Relaxed crystal structures

BiAlTeO6 (P312), relaxed in PBEsol:
{"group": "P312", "cell": {"a": 5.091, "c": 5.001}, "sites": [["Bi", "1a", 0, 0, 0], ["Al", "1d", "1/3", "2/3", 0.5], ["Te", "1f", "2/3", "1/3", 0.5], ["O", "6l", 0.0036, 0.3754, 0.2871]]}
